Relaxed surfaces of Y4Hf5N10 (Cm)

Miller indices refer to the conventional cell with roughly a = 17.4 Å, b = 3.3 Å, c = 9.2 Å, beta = 103.8°. A slab's termination, or an adsorbate's site, needn't be the most stable one. Unless it was free, the lattice is the bulk crystal's, which may come from another functional.

A (510) slab (25 Hf, 50 N and 20 Y atoms), relaxed in r2SCAN with the first 19 atoms held:
95
Lattice="9.2397 0 0 2.1159 11.7813 0 0 0 25.3587" pbc="T T F"
N 9.142 0.431 12.361
Hf 9.16 2.504 12.636
N 6.901 2.578 12.564
Y 9.308 7.239 12.614
Y 6.982 0.075 12.707
N 2.149 2.428 12.71
Hf 2.238 4.743 12.75
N 4.545 4.82 12.675
Hf 6.828 4.843 12.652
N 9.154 4.834 12.662
Hf 4.382 7.12 12.73
N 6.737 7.117 12.733
Hf 6.73 9.48 12.727
N 8.843 9.524 12.683
Y 4.517 2.37 12.766
Y 4.145 11.726 12.834
N 6.628 11.73 12.83
N 4.524 9.327 12.875
N 2.321 6.844 12.998
N 2.044 7.749 7.554
Y 9.225 2.64 7.897
Y 9.177 7.185 7.884
N 9.149 0.258 7.974
N 8.786 4.902 7.99
Y 6.616 9.511 8.041
Hf 2.053 9.745 7.961
N 4.297 9.758 8.044
N 8.982 9.858 7.958
N 4.527 0.242 8.08
Hf 6.782 0.232 8.136
N 6.705 2.502 8.118
Y 4.073 7.058 8.084
Hf 2.274 0.148 8.198
N 2.323 2.273 8.211
Hf 4.455 2.586 8.239
N 6.602 7.117 8.154
N 4.581 4.723 8.264
Hf 6.732 4.928 8.267
N 2.03 9.9 9.976
N 6.902 0.256 10.229
N 2.144 0.147 10.306
Hf 9.155 0.232 10.28
N 4.525 2.531 10.321
N 9.155 2.535 10.261
Y 9.325 4.958 10.254
N 8.878 7.23 10.261
Y 9.112 9.525 10.345
Hf 2.205 2.478 10.374
Hf 6.861 2.553 10.354
Hf 4.355 4.867 10.431
N 6.761 4.851 10.39
Hf 6.742 7.202 10.388
N 6.632 9.425 10.417
Y 4.513 0.066 10.467
N 4.487 7.043 10.477
Y 4.146 9.413 10.481
N 2.306 4.573 10.651
N 9.139 2.735 14.702
Y 9.331 9.563 14.945
N 6.908 4.844 15.021
Hf 9.145 4.784 15.034
Hf 6.794 7.078 14.985
Hf 6.75 11.777 15.048
N 6.766 0.031 15.111
Y 2.024 2.26 15.139
Y 7 2.35 15.079
N 2.139 4.722 15.137
Y 4.53 4.686 15.098
Hf 2.272 7.005 15.109
N 4.537 7.106 15.073
N 9.16 7.108 15.069
Hf 4.37 9.39 15.053
N 6.744 9.437 15.087
N 4.53 2.225 15.164
N 4.47 11.62 15.21
N 2.314 9.161 15.364
N 9.125 5.037 17.187
Hf 9.112 7.127 17.172
Hf 6.816 9.478 17.162
Hf 4.554 2.24 17.263
N 6.918 7.215 17.25
N 4.587 9.386 17.302
N 9.117 9.363 17.318
Hf 4.314 11.726 17.3
N 6.689 11.661 17.315
Y 7.216 0.075 17.429
N 2.444 2.096 17.409
N 6.657 2.313 17.382
N 2.126 7.069 17.435
Hf 2.216 9.317 17.383
Y 2.102 4.534 17.502
N 4.514 4.558 17.458
Y 6.931 4.56 17.47
Y 4.554 6.992 17.454
N 2.33 11.313 17.778

A (001) slab (10 Hf, 20 N and 8 Y atoms), relaxed in r2SCAN with the first 18 atoms held:
38
Lattice="3.2855 0 0 -1.6427 8.7071 0 0 0 31.8893" pbc="T T F"
N 1.643 2.785 11.842
Hf 0 4.289 12.312
N 1.643 5.787 12.763
Y 0 7.605 13.302
N 0 0.565 13.457
Y 1.643 1.994 14.294
N 0 3.737 14.572
Hf 1.643 5.338 14.979
N 0 6.598 15.277
N 1.643 1.982 16.613
Hf 0 3.295 16.857
N 1.643 4.899 17.167
Y 0 6.739 17.505
N 1.643 8.343 18.297
Hf 1.643 1.108 18.519
N 0 2.63 19.068
Y 1.643 4.403 19.484
N 0 6.131 19.912
N 1.643 4.353 7.725
Hf 0 5.561 8.036
N 1.643 7.225 8.273
Y 1.643 0.148 8.638
N 0 1.854 9.285
Hf 1.643 3.33 9.506
N 0 4.884 10.093
Y 1.643 6.657 10.583
N 0 8.397 10.928
Hf 0 1.177 11.433
Hf 1.643 7.575 20.364
N 1.643 0.524 20.8
Hf 0 2.051 21.223
N 1.643 3.554 21.759
Y 0 5.378 22.349
N 1.643 7.049 22.452
Y 0 8.579 23.092
N 0 1.462 23.355
Hf 1.643 3.07 23.844
N 0 4.202 24.229

A (10-2) slab (25 Hf, 50 N and 20 Y atoms), relaxed in r2SCAN with the first 19 atoms held:
95
Lattice="3.2855 0 0 0 33.7932 0 0 0 25.0092" pbc="T T F"
N 1.643 14.904 12.339
Y 0 23.902 12.269
N 1.643 8.324 12.402
Y 0 27.151 12.404
N 1.643 29.047 12.441
Hf 0 0.091 12.501
Y 0 3.414 12.522
N 1.643 5.233 12.452
Hf 0 13.574 12.451
N 1.643 19.203 12.542
Hf 0 20.497 12.494
N 1.643 22.148 12.462
Hf 0 30.61 12.478
N 1.643 32.186 12.533
N 1.643 1.634 12.567
Hf 0 6.846 12.578
N 1.643 11.944 12.578
Y 0 10.08 12.741
N 1.643 25.503 12.697
Y 0 6.923 7.835
Y 0 10.298 7.847
N 1.643 12.143 7.83
N 1.643 25.005 7.829
N 1.643 31.461 7.84
N 1.643 2.431 7.902
N 1.643 8.623 7.936
N 1.643 18.341 7.898
Y 0 20.18 7.898
Hf 0 30.284 7.932
Hf 0 3.613 7.964
N 1.643 5.304 7.993
N 1.643 15.224 7.965
Hf 0 16.842 8.019
N 1.643 21.929 7.959
N 1.643 28.561 8.015
Hf 0 13.607 8.066
Hf 0 23.627 8.059
Y 0 26.849 8.102
Y 1.643 32.267 9.911
Y 1.643 1.73 9.996
N 0 3.669 10.116
N 0 16.756 10.051
N 0 23.291 10.053
N 0 30.473 10.138
Hf 1.643 5.269 10.189
N 0 6.862 10.199
Hf 1.643 8.538 10.194
N 0 10.059 10.211
Y 1.643 11.814 10.248
N 0 13.646 10.171
N 0 20.295 10.203
Hf 1.643 21.93 10.174
N 0 27.505 10.223
Hf 1.643 28.803 10.179
Hf 1.643 15.23 10.296
N 0 0.101 10.375
Y 1.643 18.504 10.442
Y 1.643 15.598 14.491
N 0 6.579 14.631
Y 1.643 18.862 14.734
Hf 1.643 22.186 14.74
N 0 33.721 14.729
Hf 1.643 5.25 14.8
Hf 1.643 12.062 14.798
N 0 13.813 14.767
N 0 20.633 14.783
N 0 23.823 14.85
Hf 1.643 25.487 14.791
Y 1.643 28.774 14.78
N 0 30.604 14.755
N 0 3.577 14.922
N 0 10.813 14.926
N 0 27.011 14.9
Hf 1.643 32.248 14.911
N 0 17.173 15.019
Y 1.643 1.694 15.148
Hf 0 13.91 16.844
N 1.643 5.453 16.897
Y 0 7.23 16.866
Hf 0 23.779 16.946
Hf 0 30.489 16.933
N 1.643 31.719 16.894
N 1.643 12.465 17.009
N 1.643 15.491 17.03
Hf 0 17.134 17.014
Hf 0 3.752 17.069
Y 0 20.478 17.134
N 1.643 22.266 17.052
N 1.643 25.294 17.094
N 1.643 2.559 17.177
Y 0 10.422 17.16
N 1.643 18.645 17.198
Y 0 27.137 17.231
N 1.643 28.807 17.162
N 1.643 8.868 17.282

A (20-3) slab (20 Hf, 40 N and 16 Y atoms), relaxed in r2SCAN with the first 29 atoms held:
76
Lattice="3.2855 0 0 1.6427 25.5027 0 0 0 27.3535" pbc="T T F"
Y 1.643 19.679 11.547
N 3.285 14.825 11.699
Hf 1.643 16.443 11.679
Y 1.643 13.02 11.933
N 3.285 11.251 12.14
Hf 1.643 9.709 12.213
N 3.285 8.021 12.399
Hf 1.643 6.446 12.487
N 3.285 4.886 12.591
Y 1.643 2.995 12.726
Y 3.285 25.25 12.886
N 3.285 1.379 13.167
N 1.643 23.52 13.237
Hf 3.285 21.879 13.419
N 1.643 20.594 13.583
N 1.643 16.295 13.77
Hf 3.285 14.98 14.003
N 1.643 13.369 14.277
N 1.643 9.748 14.429
Y 3.285 11.527 14.607
Hf 3.285 8.291 14.739
N 1.643 6.673 14.759
Y 3.285 4.868 14.993
N 1.643 3.1 15.2
Hf 3.285 1.557 15.273
Hf 1.643 23.798 15.547
N 3.285 25.372 15.459
N 3.285 22.237 15.651
Y 1.643 20.346 15.786
N 3.285 6.94 7.786
Hf 1.643 5.764 8.002
N 3.285 4.049 8.222
N 3.285 0.466 8.371
Y 1.643 2.339 8.462
Hf 3.285 24.613 8.723
N 1.643 22.906 8.771
Y 3.285 21.15 8.867
N 1.643 19.317 9.028
Hf 3.285 17.83 9.272
N 1.643 16.215 9.369
N 1.643 13.114 9.524
Hf 3.285 14.602 9.615
Y 3.285 11.273 9.721
Y 3.285 7.925 9.791
N 1.643 9.632 10.018
N 1.643 6.128 10.164
Hf 3.285 4.464 10.357
N 1.643 3.174 10.515
N 3.285 24.436 10.736
Hf 1.643 23.094 10.973
N 3.285 21.464 11.149
N 3.285 17.927 11.308
Y 1.643 17.119 15.871
N 3.285 18.744 16.239
N 3.285 15.395 16.3
Hf 1.643 13.668 16.482
N 3.285 12.434 16.72
N 3.285 8.171 16.811
Hf 1.643 6.871 17.094
N 3.285 5.213 17.377
N 3.285 1.532 17.549
Hf 1.643 0.027 17.567
Y 1.643 3.34 17.753
N 1.643 24.023 17.798
Y 3.285 22.247 18.01
Hf 3.285 18.898 18.233
N 1.643 20.422 18.245
Hf 3.285 15.674 18.367
N 1.643 17.27 18.41
N 1.643 14.252 18.657
Y 3.285 9.012 18.985
Y 3.285 12.222 18.976
N 1.643 7.238 19.175
N 1.643 10.682 19.241
Hf 3.285 5.559 19.487
N 1.643 4.368 19.711
